Relaxed structures: Ni(001) on VC(001) (rock salt structure)

The metal film is strained to fit the substrate, and the learned potential PET-MAD placed it. DFT then relaxed the substrate's upper half and the film's two nearest planes, with the rest of the film rigid.

The substrate's slab alone (36 C and 36 V atoms), relaxed in r2SCAN+rVV10:
72
Lattice="8.7786 0 0 0 8.7786 0 0 0 24.4702" pbc="T T F"
C 1.462 1.463 5.5
C 4.389 1.463 5.5
C 7.315 1.463 5.5
C 1.462 4.389 5.5
C 4.389 4.389 5.5
C 7.315 4.389 5.5
C 1.462 7.315 5.5
C 4.389 7.315 5.5
C 7.315 7.315 5.5
V 0 0 5.676
V 2.926 0 5.676
V 5.852 0 5.676
V 0 2.926 5.676
V 2.926 2.926 5.676
V 5.852 2.926 5.676
V 0 5.852 5.676
V 2.926 5.852 5.676
V 5.852 5.852 5.676
C 0 0 7.616
C 2.926 0 7.616
C 5.852 0 7.616
V 1.463 1.463 7.617
V 4.389 1.463 7.617
V 7.315 1.463 7.617
C 0 2.926 7.616
C 2.926 2.926 7.616
C 5.852 2.926 7.616
V 1.463 4.389 7.617
V 4.389 4.389 7.617
V 7.315 4.389 7.617
C 0 5.853 7.616
C 2.926 5.853 7.616
C 5.852 5.853 7.616
V 1.463 7.315 7.617
V 4.389 7.315 7.617
V 7.315 7.315 7.617
V 0.001 0.001 9.634
V 2.927 0.001 9.634
V 5.853 0.001 9.634
V 0.001 2.927 9.634
V 2.927 2.927 9.634
V 5.853 2.927 9.634
V 0.001 5.853 9.634
V 2.927 5.853 9.634
V 5.853 5.853 9.634
C 1.464 1.464 9.717
C 4.39 1.464 9.717
C 7.316 1.464 9.717
C 1.464 4.39 9.717
C 4.39 4.39 9.717
C 7.316 4.39 9.717
C 1.464 7.316 9.717
C 4.39 7.316 9.717
C 7.316 7.316 9.717
V 1.464 1.464 11.628
V 4.39 1.464 11.628
V 7.316 1.464 11.628
V 1.464 4.39 11.628
V 4.39 4.39 11.628
V 7.316 4.39 11.628
V 1.464 7.316 11.628
V 4.39 7.316 11.628
V 7.316 7.316 11.628
C 0 0.001 11.796
C 2.927 0.001 11.796
C 5.853 0.001 11.796
C 0 2.927 11.796
C 2.927 2.927 11.796
C 5.853 2.927 11.796
C 0 5.853 11.796
C 2.927 5.853 11.796
C 5.853 5.853 11.796

The strained film alone (52 Ni atoms), relaxed in r2SCAN+rVV10:
52
Lattice="8.7786 0 0 0 8.7786 0 0 0 24.4702" pbc="T T F"
Ni 8.408 0.376 14.079
Ni 3.006 1.052 14.079
Ni 6.382 1.727 14.079
Ni 0.98 2.402 14.079
Ni 4.356 3.077 14.079
Ni 7.732 3.753 14.079
Ni 2.33 4.428 14.079
Ni 5.707 5.103 14.079
Ni 0.304 5.779 14.079
Ni 3.681 6.454 14.079
Ni 7.057 7.129 14.079
Ni 1.655 7.804 14.079
Ni 5.031 8.48 14.079
Ni 6.72 0.039 15.765
Ni 1.317 0.714 15.765
Ni 4.694 1.389 15.765
Ni 8.07 2.065 15.765
Ni 2.668 2.74 15.765
Ni 6.044 3.415 15.765
Ni 0.642 4.09 15.765
Ni 4.018 4.766 15.766
Ni 7.395 5.441 15.765
Ni 1.993 6.116 15.765
Ni 5.369 6.791 15.765
Ni 8.745 7.467 15.765
Ni 3.343 8.142 15.765
Ni 8.407 0.375 17.544
Ni 3.005 1.051 17.544
Ni 6.381 1.726 17.544
Ni 0.979 2.401 17.544
Ni 4.355 3.077 17.544
Ni 7.732 3.752 17.544
Ni 2.33 4.427 17.544
Ni 5.706 5.103 17.544
Ni 0.304 5.778 17.544
Ni 3.68 6.453 17.544
Ni 7.056 7.128 17.544
Ni 1.654 7.804 17.544
Ni 5.031 8.479 17.544
Ni 6.719 0.038 19.277
Ni 1.317 0.713 19.277
Ni 4.693 1.388 19.277
Ni 8.069 2.064 19.277
Ni 2.667 2.739 19.277
Ni 6.044 3.414 19.277
Ni 0.641 4.09 19.277
Ni 4.018 4.765 19.277
Ni 7.394 5.44 19.277
Ni 1.992 6.115 19.277
Ni 5.368 6.791 19.277
Ni 8.745 7.466 19.277
Ni 3.342 8.141 19.277
